Relaxed structures: P-3m1 Pr2O3(0001) on Fd-3m Ge(100)

6 cells of Pr2O3(0001) on 5 of Ge(100), with [11-20] along [011]; the film is strained by +3.1% and −0.8% in the plane and −1.4% along its normal. The learned potential PET-MAD placed the film on the substrate, for up to three pairs of terminations. DFT then relaxed up to 6 Å on each side of the interface, with the rest of the substrate held and the rest of the film rigid, and the same atoms of each slab alone.

The interface (80 Ge, 10 H, 54 O and 36 Pr atoms), relaxed in r2SCAN+rVV10:
180
Lattice="4.0008 0 0 0 20.004 0 0 0 53.76" pbc="T T F"
H 1.194 2.016 6.519
H 2.812 2.007 6.524
H 1.194 6.016 6.519
H 2.812 6.008 6.524
H 1.194 10.017 6.519
H 2.812 10.009 6.524
H 1.194 14.018 6.519
H 2.812 14.01 6.524
H 1.194 18.019 6.519
H 2.812 18.011 6.524
Ge 0.005 2.009 7.464
Ge 0.005 6.01 7.464
Ge 0.005 10.011 7.464
Ge 0.005 14.011 7.464
Ge 0.005 18.012 7.464
Ge 0.003 0.008 8.841
Ge 0.003 4.009 8.841
Ge 0.003 8.01 8.841
Ge 0.003 12.011 8.841
Ge 0.003 16.012 8.841
Ge 2.004 0.005 10.25
Ge 2.004 4.005 10.25
Ge 2.004 8.006 10.25
Ge 2.004 12.007 10.25
Ge 2.004 16.008 10.25
Ge 2.001 2.005 11.671
Ge 2.001 6.005 11.671
Ge 2.001 10.006 11.671
Ge 2.001 14.007 11.671
Ge 2.001 18.008 11.671
Ge 0 2 13.088
Ge 0 6.001 13.088
Ge 0 10.002 13.088
Ge 0 14.003 13.088
Ge 0 18.004 13.088
Ge 0 0 14.502
Ge 0 4.001 14.502
Ge 0 8.002 14.502
Ge 0 12.002 14.502
Ge 0 16.003 14.502
Ge 2 0 15.917
Ge 2 4.001 15.917
Ge 2 8.002 15.917
Ge 2 12.002 15.917
Ge 2 16.003 15.917
Ge 2 2 17.331
Ge 2 6.001 17.331
Ge 2 10.002 17.331
Ge 2 14.003 17.331
Ge 2 18.004 17.331
Ge 0 2 18.746
Ge 0 6.001 18.746
Ge 0 10.002 18.746
Ge 0 14.003 18.746
Ge 0 18.004 18.746
Ge 0 0 20.16
Ge 0 4.001 20.16
Ge 0 8.002 20.16
Ge 0 12.002 20.16
Ge 0 16.003 20.16
Ge 2 0 21.575
Ge 2 4.001 21.575
Ge 2 8.002 21.575
Ge 2 12.002 21.575
Ge 2 16.003 21.575
Ge 2 2 22.989
Ge 2 6.001 22.989
Ge 2 10.002 22.989
Ge 2 14.003 22.989
Ge 2 18.004 22.989
Ge 4 2.024 24.422
Ge 3.999 5.964 24.409
Ge 0.001 10.019 24.411
Ge 0.001 14.016 24.432
Ge 3.998 17.986 24.378
Ge 3.991 7.991 25.758
Ge 0.014 16.031 25.838
Ge 0.003 19.987 25.765
Ge 3.996 3.981 25.92
Ge 0.048 12.025 25.878
Ge 1.99 7.939 27.155
Ge 2.004 19.86 27.195
Ge 2.013 16.186 27.289
Ge 1.995 4.159 27.403
Ge 2.053 11.894 27.36
Ge 1.909 1.899 28.472
Ge 1.732 14.114 28.551
Ge 1.983 9.837 28.666
Ge 1.983 6.15 28.828
Ge 1.98 18.089 28.838
O 1.936 1.476 30.234
O 1.962 14.484 30.381
O 3.973 4.452 31.085
O 3.983 11.142 31.103
Pr 3.935 0.113 31.407
Pr 3.943 13.345 31.399
Pr 3.982 6.728 31.453
Pr 1.978 3.524 31.61
O 1.981 7.852 31.602
Pr 1.925 16.665 31.587
Pr 1.982 10.118 31.672
O 3.932 17.788 31.916
O 1.938 19.561 32.638
O 3.933 2.081 32.849
O 1.99 12.524 32.84
O 0.035 15.245 32.828
O 1.963 5.473 33.085
O 3.977 9.052 33.211
Pr 1.964 1.151 34.435
Pr 1.971 7.826 34.358
Pr 1.968 14.389 34.429
Pr 3.979 17.869 34.369
Pr 3.967 4.525 34.466
Pr 3.973 11.105 34.48
O 1.981 16.784 34.787
O 3.963 0.029 35.085
O 1.965 3.373 35.055
O 3.971 6.72 35.075
O 1.973 10.126 35.088
O 3.976 13.389 35.127
O 1.971 1.112 36.85
O 3.971 4.446 36.85
O 1.971 7.78 36.85
O 3.971 11.114 36.85
O 1.971 14.448 36.85
O 3.971 17.782 36.85
Pr 3.974 0.044 37.477
Pr 1.973 3.378 37.477
Pr 3.974 6.712 37.477
Pr 1.973 10.046 37.477
Pr 3.974 13.38 37.477
Pr 1.973 16.714 37.477
O 3.971 2.236 38.942
O 1.97 5.57 38.942
O 3.971 8.904 38.942
O 1.97 12.238 38.942
O 3.971 15.572 38.942
O 1.97 18.906 38.942
Pr 1.974 1.097 40.404
Pr 3.974 4.431 40.404
Pr 1.974 7.765 40.404
Pr 3.974 11.099 40.404
Pr 1.974 14.433 40.404
Pr 3.974 17.767 40.404
O 3.975 0.029 41.034
O 1.974 3.363 41.034
O 3.975 6.697 41.034
O 1.974 10.031 41.034
O 3.975 13.365 41.034
O 1.974 16.699 41.034
O 1.974 1.088 42.826
O 3.974 4.422 42.826
O 1.974 7.756 42.826
O 3.974 11.09 42.826
O 1.974 14.424 42.826
O 3.974 17.758 42.826
Pr 3.973 0.019 43.491
Pr 1.972 3.353 43.491
Pr 3.973 6.687 43.491
Pr 1.972 10.021 43.491
Pr 3.973 13.355 43.491
Pr 1.972 16.689 43.491
O 3.978 2.188 44.987
O 1.978 5.522 44.987
O 3.978 8.856 44.987
O 1.978 12.19 44.987
O 3.978 15.524 44.987
O 1.978 18.858 44.987
Pr 1.975 0.984 46.527
Pr 3.976 4.318 46.527
Pr 1.975 7.652 46.527
Pr 3.976 10.986 46.527
Pr 1.975 14.32 46.527
Pr 3.976 17.654 46.527
O 1.977 3.245 47.151
O 3.978 6.579 47.151
O 1.977 9.913 47.151
O 3.978 13.247 47.151
O 1.977 16.581 47.151
O 3.978 19.915 47.151

The strained slab of P-3m1 Pr2O3(0001) alone (54 O and 36 Pr atoms), relaxed in r2SCAN+rVV10:
90
Lattice="4.0008 0 0 0 20.004 0 0 0 30.24" pbc="T T F"
O 2.096 1.245 7.047
O 0.095 4.579 7.046
O 2.093 7.913 7.047
O 0.089 11.247 7.046
O 2.088 14.581 7.048
O 0.09 17.915 7.047
Pr 0.098 0.182 7.655
Pr 2.096 3.516 7.655
Pr 0.091 6.85 7.655
Pr 2.088 10.184 7.655
Pr 0.086 13.517 7.656
Pr 2.091 16.852 7.656
O 0.095 2.299 9.162
O 2.098 5.633 9.162
O 0.096 8.967 9.162
O 2.093 12.3 9.162
O 0.087 15.636 9.163
O 2.085 18.969 9.163
Pr 2.09 1.133 10.627
Pr 0.091 4.467 10.627
Pr 2.092 7.801 10.627
Pr 0.092 11.134 10.627
Pr 2.092 14.469 10.627
Pr 0.091 17.803 10.627
O 0.09 0.064 11.261
O 2.093 3.398 11.261
O 0.093 6.732 11.26
O 2.093 10.066 11.261
O 0.092 13.4 11.26
O 2.091 16.734 11.261
O 2.091 1.112 13.031
O 0.091 4.446 13.031
O 2.091 7.78 13.031
O 0.091 11.114 13.031
O 2.091 14.448 13.031
O 0.091 17.782 13.031
Pr 0.093 0.045 13.657
Pr 2.093 3.379 13.657
Pr 0.093 6.713 13.657
Pr 2.093 10.047 13.657
Pr 0.093 13.381 13.657
Pr 2.093 16.715 13.657
O 0.09 2.237 15.123
O 2.091 5.571 15.123
O 0.09 8.905 15.123
O 2.091 12.239 15.123
O 0.09 15.573 15.123
O 2.091 18.907 15.123
Pr 2.094 1.098 16.584
Pr 0.093 4.432 16.584
Pr 2.094 7.766 16.584
Pr 0.093 11.1 16.584
Pr 2.094 14.434 16.584
Pr 0.093 17.768 16.584
O 0.094 0.03 17.215
O 2.094 3.364 17.215
O 0.094 6.698 17.215
O 2.094 10.032 17.215
O 0.094 13.366 17.215
O 2.094 16.7 17.215
O 2.094 1.089 19.007
O 0.093 4.423 19.007
O 2.094 7.757 19.007
O 0.093 11.091 19.007
O 2.094 14.425 19.007
O 0.093 17.759 19.007
Pr 0.092 0.02 19.671
Pr 2.092 3.354 19.671
Pr 0.092 6.688 19.671
Pr 2.092 10.022 19.671
Pr 0.092 13.356 19.671
Pr 2.092 16.69 19.671
O 0.098 2.189 21.168
O 2.098 5.523 21.168
O 0.098 8.857 21.168
O 2.098 12.191 21.168
O 0.098 15.525 21.168
O 2.098 18.859 21.168
Pr 2.095 0.985 22.708
Pr 0.095 4.319 22.708
Pr 2.095 7.653 22.708
Pr 0.095 10.987 22.708
Pr 2.095 14.321 22.708
Pr 0.095 17.655 22.708
O 2.097 3.246 23.332
O 0.097 6.58 23.332
O 2.097 9.914 23.332
O 0.097 13.248 23.332
O 2.097 16.582 23.332
O 0.097 19.916 23.332
